Relaxed structures from a DFT study of F on O's site in amorphous InGaZnO4 of low density (5.24 g/cm³)

They can include metastable forms and reference structures, such as a clean host or a free molecule. Learned potentials proposed many of the starting structures, and made any amorphous part.

A periodic cell (FGa24In24O95Zn24, charge +1), relaxed in r2SCAN:
168
Lattice="13.1051 0 0 0 13.1051 0 0 0 13.1051" pbc="T T T"
Ga 9.701 7.648 0.127
O 5.725 12.65 0.053
Zn 5.088 1.814 0.161
Zn 10.715 4.541 0.151
O 0.277 10.484 0.197
O 5.193 4.037 0.319
O 1.337 5.429 0.298
O 11.432 8.176 0.328
O 9.344 5.893 0.524
O 5.611 9.473 0.501
Zn 7.558 10.12 0.521
In 2.533 7.12 0.607
Ga 4.676 11.118 0.594
Zn 12.446 12.095 0.676
O 2.861 11.383 0.842
O 3.28 1.353 0.859
O 10.812 13.09 0.935
O 6.624 6.646 1.119
O 8.723 8.755 1.226
O 8.116 11.856 1.258
O 6.389 1.984 1.617
O 10.252 3.271 1.658
Ga 0.565 4.412 1.656
O 12.049 5.441 1.752
Zn 5.49 8.011 1.834
In 1.551 0.782 1.853
O 0.431 2.581 1.862
Ga 8.107 5.969 1.89
O 1.281 8.283 1.939
Ga 5.633 3.69 2.047
In 12.515 7.495 2.028
Zn 1.406 10.338 2.008
Ga 9.568 12.644 2.243
In 6.526 12.992 2.2
O 3.78 7.025 2.284
Zn 11.747 2.096 2.371
In 8.448 2.625 2.478
O 7.293 4.39 2.533
O 5.098 11.453 2.469
O 0.31 12.116 2.484
Zn 9.888 9.309 2.595
O 8.305 0.69 3.075
In 10.753 4.74 3.334
O 1.315 5.069 3.254
O 10.148 11.194 3.339
O 4.432 3.804 3.393
O 9.156 6.226 3.383
O 11.361 8.436 3.429
O 10.946 0.799 3.524
Zn 3.253 5.392 3.477
O 2.559 10.244 3.591
O 2.475 0.612 3.672
O 5.584 8.576 3.766
In 3.33 8.386 3.901
In 3.661 12.063 3.938
Zn 5.907 10.408 4.045
O 5.363 0.564 4.076
In 12.145 12.305 4.122
O 12.091 3.297 4.186
O 7.346 11.6 4.219
O 9.211 3.457 4.288
O 8.72 8.906 4.424
Ga 0.435 4.323 4.735
Zn 8.099 4.975 4.697
Ga 8.906 10.753 4.687
In 4.624 2.351 4.934
O 11.745 5.898 4.862
Zn 7.033 7.95 4.941
Zn 10.517 2.03 5.042
O 3.349 6.657 4.992
In 10.31 7.496 5.015
Ga 1.727 1.306 5.21
O 1.905 3.139 5.207
In 7.119 0.322 5.312
O 6.678 6.056 5.387
O 4.497 10.87 5.453
O 0.228 0.404 5.565
O 11.496 11.717 5.945
O 9.031 0.845 5.975
O 6.601 2.34 5.995
Zn 4.786 5.918 5.98
O 3.299 0.995 6.175
O 9.35 5.907 6.189
O 4.267 3.969 6.328
O 8.852 11.019 6.478
O 0.424 4.682 6.596
In 11.236 4.877 6.656
O 10.498 2.981 6.808
Ga 2.401 3.987 6.873
O 10.472 8.579 6.942
Zn 9.963 12.546 6.915
O 7.35 8.362 6.963
Ga 4.778 11.424 7.139
O 6.199 12.591 7.058
Ga 12.779 12.58 7.134
In 8.528 2.549 7.197
In 7.66 6.234 7.386
Ga 8.835 9.416 7.364
Zn 5.659 3.337 7.512
O 0.236 10.872 7.699
O 2.631 5.554 7.824
O 5.42 6.53 7.84
In 12.203 9.231 7.921
Ga 2.785 0.866 7.952
O 7.378 4.188 8.057
O 11.277 0.047 8.217
Zn 0.624 5.945 8.158
Zn 5.612 8.38 8.245
O 1.073 0.195 8.33
O 2.319 2.692 8.281
O 0.585 7.857 8.281
O 3.628 12.332 8.367
O 11.524 5.685 8.548
O 5.192 10.201 8.474
Ga 6.281 0.412 8.61
O 5.018 1.784 8.638
O 7.949 1.128 8.687
Ga 3.999 5.916 8.96
O 8.501 10.08 9.033
O 12.404 2.867 9.132
Zn 1.21 11.582 9.201
O 8.588 6.628 9.272
Ga 11.321 1.419 9.387
Ga 1.046 3.191 9.523
O 9.843 2.618 9.723
O 4.908 4.47 9.7
Zn 11.07 4.153 9.78
O 3.594 7.537 9.771
O 11.211 9.026 9.846
Zn 6.748 10.425 9.765
Zn 7.032 4.63 9.95
O 1.026 4.985 9.946
In 10.657 7.004 9.924
Zn 4.304 11.631 10.017
In 1.604 8.08 10.095
O 6.165 12.418 10.131
Ga 5.094 2.728 10.254
O 6.298 8.482 10.285
Ga 8.341 1.809 10.378
O 0.99 10.145 10.453
Ga 7.654 7.334 10.7
O 6.902 2.858 10.794
In 9.531 10.121 10.764
F 2.381 12.487 10.901
O 1.204 2.294 11.112
O 11.545 0.909 11.168
O 13.063 7.44 11.221
O 10.988 5.418 11.286
O 6.956 5.823 11.448
O 4.397 1.64 11.467
O 9.18 8.068 11.49
In 4.573 8.501 11.541
O 8.497 0.461 11.629
O 4.202 10.6 11.582
In 0.039 5.393 11.72
O 7.665 10.716 11.682
In 12.332 9.358 11.861
O 10.912 11.014 11.918
Ga 7.037 12.453 11.871
In 2.517 1.111 12.097
Ga 12.764 1.894 12.126
O 2.455 8.531 12.153
In 2.088 10.621 12.193
Zn 10.28 12.897 12.181
O 4.347 6.744 12.587
O 12.34 3.59 12.661
Ga 5.766 5.666 12.863
O 0.569 0.509 13.049

A periodic cell (FGa24In24O95Zn24, charge +1), relaxed in HSE06:
168
Lattice="13.1051 0 0 0 13.1051 0 0 0 13.1051" pbc="T T T"
O 5.727 12.639 0.04
Zn 10.72 4.538 0.146
Ga 9.686 7.646 0.117
Zn 5.06 1.866 0.171
O 0.28 10.495 0.169
O 1.349 5.435 0.309
O 11.408 8.184 0.314
O 5.177 4.052 0.356
O 9.344 5.894 0.516
O 5.604 9.482 0.508
Zn 7.544 10.102 0.505
In 2.517 7.142 0.611
Ga 4.681 11.123 0.593
Zn 12.476 12.108 0.683
O 3.266 1.339 0.847
O 2.87 11.35 0.834
O 10.794 13.021 0.912
O 6.612 6.626 1.154
O 8.716 8.747 1.216
O 8.072 11.838 1.247
O 6.379 1.989 1.617
O 10.264 3.295 1.666
Ga 0.588 4.448 1.686
O 12.066 5.462 1.768
Zn 5.479 8.011 1.831
In 1.547 0.821 1.855
O 0.448 2.62 1.87
Ga 8.115 5.954 1.881
O 1.24 8.295 1.895
In 12.49 7.52 2.005
Zn 1.42 10.336 2.003
Ga 5.65 3.691 2.071
Ga 9.536 12.602 2.19
In 6.519 13.016 2.185
O 3.751 7.07 2.297
Zn 11.769 2.156 2.41
In 8.479 2.627 2.476
O 7.318 4.371 2.52
O 5.094 11.489 2.469
O 0.326 12.136 2.485
Zn 9.863 9.301 2.604
O 8.325 0.691 3.009
In 10.761 4.769 3.338
O 1.331 5.077 3.286
O 10.131 11.197 3.319
O 4.455 3.821 3.418
O 9.158 6.23 3.37
O 11.343 8.421 3.419
O 10.972 0.837 3.525
Zn 3.266 5.423 3.487
O 2.573 10.238 3.599
O 2.48 0.614 3.66
O 5.596 8.606 3.769
In 3.372 8.41 3.933
In 3.65 12.066 3.924
Zn 5.908 10.447 4.033
O 5.375 0.585 4.078
In 12.146 12.343 4.098
O 12.094 3.338 4.189
O 7.361 11.619 4.23
O 9.223 3.472 4.273
O 8.728 8.918 4.437
Zn 8.116 4.995 4.689
Ga 8.917 10.768 4.688
Ga 0.444 4.332 4.755
In 4.643 2.357 4.941
O 11.722 5.914 4.882
Zn 7.035 7.952 4.939
Zn 10.5 2.043 5.039
O 3.376 6.689 5.004
In 10.312 7.508 5.02
Ga 1.736 1.301 5.2
O 1.887 3.131 5.23
In 7.103 0.321 5.32
O 6.677 6.057 5.386
O 4.499 10.912 5.447
O 0.258 0.372 5.555
O 11.475 11.752 5.896
O 9.007 0.854 5.964
O 6.601 2.338 5.997
Zn 4.788 5.907 5.994
O 3.297 1.004 6.171
O 9.339 5.926 6.186
O 4.267 3.955 6.333
O 8.863 11.011 6.478
O 0.41 4.686 6.603
In 11.218 4.882 6.652
O 10.465 3.003 6.801
Ga 2.409 3.955 6.887
O 10.475 8.575 6.938
Zn 9.952 12.56 6.902
O 7.356 8.351 6.964
Ga 4.79 11.442 7.137
O 6.218 12.597 7.068
Ga 12.753 12.553 7.108
In 8.513 2.544 7.193
In 7.648 6.226 7.374
Ga 8.838 9.41 7.351
Zn 5.665 3.332 7.52
O 0.146 10.84 7.71
O 2.639 5.512 7.841
O 5.415 6.534 7.843
Ga 2.744 0.831 7.93
O 7.387 4.189 8.046
In 12.195 9.162 7.952
O 11.272 0.053 8.199
Zn 0.636 5.929 8.159
Zn 5.627 8.387 8.238
O 1.058 0.139 8.305
O 2.306 2.654 8.282
O 0.601 7.837 8.308
O 3.654 12.355 8.36
O 11.482 5.676 8.54
O 5.2 10.209 8.458
Ga 6.302 0.415 8.618
O 7.966 1.138 8.694
O 5.07 1.797 8.658
Ga 4.007 5.908 8.965
O 8.506 10.044 9.028
O 12.413 2.842 9.126
Zn 1.136 11.547 9.202
O 8.527 6.588 9.288
Ga 11.326 1.403 9.389
Ga 1.046 3.177 9.527
O 4.922 4.471 9.703
O 9.868 2.603 9.761
Zn 11.101 4.137 9.785
O 3.584 7.509 9.793
Zn 6.758 10.428 9.76
In 10.576 6.955 9.909
O 11.203 8.936 9.857
Zn 7.046 4.634 9.954
O 1 4.964 9.95
Zn 4.313 11.638 10.01
In 1.615 8.07 10.115
O 6.179 12.415 10.129
Ga 5.122 2.734 10.263
O 6.277 8.487 10.288
Ga 8.356 1.805 10.389
O 0.995 10.122 10.457
Ga 7.611 7.329 10.712
In 9.531 10.076 10.749
O 6.928 2.866 10.803
F 2.374 12.489 10.911
O 1.21 2.28 11.108
O 11.573 0.885 11.16
O 11.008 5.43 11.277
O 0.038 7.444 11.301
O 4.383 1.684 11.477
O 6.926 5.826 11.468
O 9.144 8.048 11.485
In 4.563 8.503 11.542
O 8.502 0.448 11.625
O 4.198 10.593 11.563
In 0.051 5.398 11.73
O 7.683 10.709 11.668
O 10.925 10.985 11.839
In 12.339 9.341 11.864
Ga 7.049 12.439 11.874
In 2.518 1.109 12.091
Ga 12.768 1.896 12.115
Zn 10.299 12.864 12.149
O 2.481 8.542 12.161
In 2.095 10.611 12.188
O 12.333 3.591 12.623
O 4.352 6.774 12.626
Ga 5.75 5.672 12.887
O 0.571 0.539 13.067

A periodic cell (FGa24In24O95Zn24, charge -1), relaxed in r2SCAN:
168
Lattice="13.1051 0 0 0 13.1051 0 0 0 13.1051" pbc="T T T"
O 0.382 0.441 0.003
Zn 4.881 1.916 0.121
Zn 10.739 4.527 0.121
Ga 9.665 7.609 0.139
O 5.758 12.635 0.051
O 5.081 4.075 0.326
O 11.408 8.085 0.34
O 0.269 10.451 0.312
O 1.352 5.405 0.356
O 9.309 5.85 0.51
In 2.453 7.201 0.55
O 5.639 9.46 0.522
Zn 7.578 10.154 0.533
O 3.15 1.213 0.6
Ga 4.67 11.119 0.553
Zn 12.372 12.045 0.707
O 10.763 0.087 0.989
O 2.875 11.269 0.954
O 6.585 6.631 1.129
O 8.717 8.749 1.227
O 8.129 11.858 1.318
O 6.314 2.012 1.54
O 10.204 3.232 1.589
In 1.521 0.797 1.747
Ga 0.54 4.359 1.669
O 12.015 5.386 1.742
O 0.311 2.548 1.91
Ga 8.082 5.949 1.885
Zn 5.474 8.007 1.86
Zn 11.595 1.844 2.017
Ga 5.587 3.699 2.031
O 1.239 8.234 1.981
Zn 1.383 10.31 2.013
In 12.485 7.433 2.063
In 6.482 13.036 2.12
O 3.736 7.059 2.25
Ga 9.536 12.661 2.321
In 8.4 2.644 2.448
O 7.243 4.387 2.526
O 5.121 11.452 2.451
O 0.281 12.14 2.5
Zn 9.877 9.314 2.601
O 8.228 0.725 3.087
In 10.764 4.665 3.334
O 1.274 5.045 3.266
O 4.374 3.812 3.366
Zn 3.208 5.422 3.435
O 9.156 6.186 3.364
O 11.343 8.422 3.43
O 10.153 11.191 3.357
O 10.898 0.802 3.514
O 2.469 0.646 3.587
O 2.493 10.241 3.642
O 5.57 8.593 3.774
In 3.304 8.396 3.885
In 3.627 12.063 3.851
O 5.359 0.593 4.019
Zn 5.92 10.437 4.02
In 12.157 12.348 4.13
O 12.063 3.308 4.317
O 9.193 3.449 4.257
O 7.378 11.592 4.252
O 8.733 8.903 4.391
Zn 8.1 4.976 4.717
Ga 8.923 10.738 4.719
Ga 0.426 4.315 4.77
In 4.617 2.361 4.905
O 11.725 5.912 4.853
Zn 10.547 2.055 5.032
O 3.321 6.663 4.972
In 10.282 7.477 5.014
Zn 7.017 7.977 4.955
Ga 1.734 1.302 5.149
In 7.155 0.38 5.22
O 1.889 3.135 5.219
O 6.644 6.054 5.361
O 4.504 10.927 5.398
O 0.268 0.384 5.593
O 6.627 2.397 5.907
O 11.501 11.747 5.934
O 9.054 0.867 5.965
Zn 4.753 5.938 5.98
O 3.306 0.998 6.114
O 9.323 5.892 6.2
O 4.251 3.977 6.311
O 8.916 10.989 6.511
O 0.433 4.711 6.627
In 11.241 4.882 6.651
O 10.488 2.997 6.826
Ga 2.387 3.967 6.889
O 7.442 8.344 6.889
Zn 9.974 12.565 6.906
O 10.505 8.515 6.978
O 6.322 12.629 6.985
Ga 4.903 11.46 7.062
In 8.527 2.552 7.204
Ga 12.796 12.529 7.152
Zn 5.696 3.368 7.442
In 7.59 6.28 7.371
Ga 8.875 9.38 7.377
O 0.133 10.809 7.749
O 5.374 6.562 7.837
Ga 2.819 0.832 7.901
O 2.639 5.521 7.856
O 7.375 4.217 8.032
In 12.194 9.13 8.04
O 11.297 0.049 8.211
O 1.185 0.033 8.317
O 2.313 2.634 8.257
Zn 0.656 5.916 8.261
O 3.942 12.521 8.334
O 0.62 7.822 8.407
O 5.345 10.224 8.368
Zn 5.165 8.36 8.508
Ga 6.244 0.408 8.576
O 5.113 1.881 8.592
O 11.499 5.67 8.566
O 7.935 1.142 8.687
Ga 3.995 5.868 9
O 8.592 9.998 9.073
O 12.445 2.81 9.153
F 2.8 10.104 9.21
Zn 1.232 11.419 9.213
O 8.47 6.568 9.317
Ga 11.306 1.403 9.398
Ga 1.098 3.076 9.586
O 9.855 2.63 9.727
Zn 6.824 10.437 9.689
Zn 11.154 4.123 9.809
O 4.929 4.501 9.778
O 3.677 7.538 9.771
Zn 7.057 4.667 9.946
In 10.509 6.931 9.916
Zn 4.268 11.494 9.926
O 1.048 4.874 9.97
O 11.206 8.894 9.962
In 1.715 8.304 10.134
O 6.214 12.381 10.076
Ga 5.134 2.737 10.246
O 6.256 8.555 10.336
Ga 8.342 1.816 10.373
O 0.684 10.196 10.624
Ga 7.566 7.364 10.731
O 6.944 2.908 10.804
In 9.566 10.091 10.843
O 1.308 2.106 11.114
O 11.525 0.902 11.169
O 11.031 5.429 11.298
O 4.384 1.634 11.393
O 0.259 7.438 11.426
O 6.893 5.848 11.478
O 9.118 8.036 11.514
O 8.488 0.466 11.627
In 0.106 5.394 11.734
In 4.619 8.627 11.695
O 4.308 10.724 11.653
O 7.699 10.726 11.699
In 2.588 0.545 11.763
Ga 7.008 12.453 11.811
In 12.371 9.291 11.964
Ga 12.841 1.841 12.089
O 10.89 10.998 12.056
O 2.535 8.76 12.193
In 2.027 10.896 12.168
Zn 10.272 12.91 12.203
O 12.374 3.556 12.596
O 4.278 6.786 12.573
Ga 5.681 5.69 12.863

A periodic cell (FGa24In24O95Zn24, charge -1), relaxed in HSE06:
168
Lattice="13.1051 0 0 0 13.1051 0 0 0 13.1051" pbc="T T T"
O 0.374 0.475 0.032
O 5.773 12.616 0.038
Zn 4.834 1.992 0.128
Zn 10.74 4.525 0.116
Ga 9.654 7.618 0.13
O 11.393 8.097 0.319
O 0.27 10.472 0.287
O 5.057 4.101 0.365
O 1.354 5.41 0.369
O 9.31 5.862 0.504
O 5.638 9.467 0.529
Zn 7.58 10.16 0.525
Ga 4.676 11.124 0.543
O 3.139 1.212 0.608
In 2.44 7.216 0.551
Zn 12.395 12.064 0.726
O 2.887 11.234 0.939
O 10.754 0.067 0.984
O 6.579 6.62 1.156
O 8.719 8.755 1.219
O 8.11 11.858 1.329
O 6.294 2.023 1.535
O 10.201 3.243 1.589
Ga 0.548 4.384 1.696
In 1.515 0.834 1.755
O 12.02 5.398 1.755
O 0.311 2.574 1.915
Ga 8.09 5.94 1.878
Zn 5.468 8.01 1.863
O 1.195 8.238 1.927
Zn 11.59 1.858 2.013
In 12.458 7.449 2.032
Zn 1.395 10.297 1.997
Ga 5.594 3.704 2.055
In 6.476 13.063 2.095
O 3.71 7.102 2.265
Ga 9.524 12.654 2.309
O 5.117 11.49 2.448
In 8.415 2.651 2.454
O 7.259 4.376 2.509
O 0.293 12.154 2.51
Zn 9.864 9.314 2.612
O 8.227 0.738 3.055
In 10.769 4.68 3.338
O 1.279 5.044 3.296
O 10.146 11.197 3.349
O 4.392 3.828 3.394
O 9.161 6.185 3.352
O 11.332 8.402 3.419
O 10.902 0.812 3.507
Zn 3.207 5.448 3.451
O 2.471 0.638 3.581
O 2.508 10.228 3.639
O 5.587 8.623 3.779
In 3.614 12.057 3.833
In 3.355 8.42 3.921
O 5.376 0.615 4.02
Zn 5.922 10.477 4.008
In 12.163 12.376 4.119
O 9.197 3.465 4.245
O 12.056 3.325 4.311
O 7.398 11.601 4.27
O 8.75 8.91 4.402
Zn 8.122 5.005 4.719
Ga 8.94 10.746 4.725
Ga 0.415 4.317 4.791
In 4.64 2.363 4.915
O 11.707 5.911 4.871
Zn 10.537 2.073 5.025
O 3.349 6.693 4.985
In 10.294 7.485 5.019
Zn 7.028 7.982 4.96
Ga 1.742 1.298 5.143
In 7.151 0.378 5.217
O 1.863 3.129 5.241
O 6.647 6.06 5.368
O 4.5 10.959 5.389
O 0.29 0.364 5.583
O 6.628 2.389 5.918
O 11.496 11.774 5.904
O 9.041 0.874 5.954
Zn 4.76 5.927 5.994
O 3.307 1.013 6.111
O 9.318 5.915 6.2
O 4.253 3.961 6.315
O 8.94 10.982 6.514
O 0.411 4.711 6.637
In 11.221 4.892 6.659
O 10.456 3.022 6.818
Ga 2.394 3.933 6.897
O 7.469 8.334 6.885
Zn 9.973 12.579 6.897
O 10.525 8.519 6.967
O 6.328 12.626 6.983
Ga 4.904 11.467 7.059
Ga 12.786 12.512 7.137
In 8.512 2.551 7.189
In 7.585 6.283 7.371
Ga 8.894 9.373 7.368
Zn 5.697 3.363 7.458
O 0.082 10.783 7.742
O 5.368 6.57 7.843
Ga 2.794 0.803 7.882
O 2.642 5.481 7.863
O 7.383 4.223 8.02
In 12.199 9.086 8.059
O 11.302 0.056 8.199
O 2.307 2.604 8.261
Zn 0.668 5.9 8.26
O 3.934 12.517 8.32
O 1.177 13.098 8.291
O 0.628 7.803 8.434
O 5.343 10.22 8.352
Zn 5.105 8.362 8.542
Ga 6.274 0.403 8.569
O 5.148 1.868 8.605
O 11.462 5.663 8.57
O 7.955 1.151 8.683
Ga 3.999 5.853 8.995
O 8.597 9.972 9.067
O 12.454 2.792 9.158
F 2.8 10.091 9.199
Zn 1.214 11.376 9.184
O 8.441 6.547 9.33
Ga 11.317 1.389 9.405
Ga 1.101 3.064 9.592
Zn 6.829 10.42 9.671
O 9.878 2.614 9.762
Zn 11.172 4.111 9.816
O 4.938 4.482 9.755
O 3.659 7.508 9.78
Zn 7.061 4.665 9.948
In 10.477 6.902 9.925
Zn 4.275 11.489 9.912
O 1.033 4.857 9.98
O 11.199 8.844 9.96
O 6.227 12.372 10.06
Ga 5.152 2.725 10.245
In 1.716 8.286 10.159
O 6.235 8.551 10.349
Ga 8.356 1.811 10.374
O 0.692 10.168 10.621
Ga 7.54 7.357 10.734
O 6.959 2.905 10.8
In 9.563 10.059 10.828
O 1.312 2.087 11.11
O 11.547 0.879 11.166
O 11.044 5.433 11.3
O 4.362 1.67 11.403
O 6.865 5.85 11.488
O 0.284 7.432 11.466
O 9.094 8.023 11.508
O 8.49 0.451 11.613
O 4.32 10.72 11.642
In 0.115 5.392 11.743
In 4.62 8.64 11.722
O 7.713 10.718 11.687
In 2.595 0.545 11.777
Ga 7.015 12.438 11.796
In 12.378 9.294 11.962
O 10.887 10.975 12.006
Ga 12.845 1.841 12.08
O 2.547 8.765 12.19
In 2.033 10.9 12.157
Zn 10.282 12.889 12.192
O 12.37 3.554 12.567
O 4.28 6.812 12.607
Ga 5.671 5.702 12.883
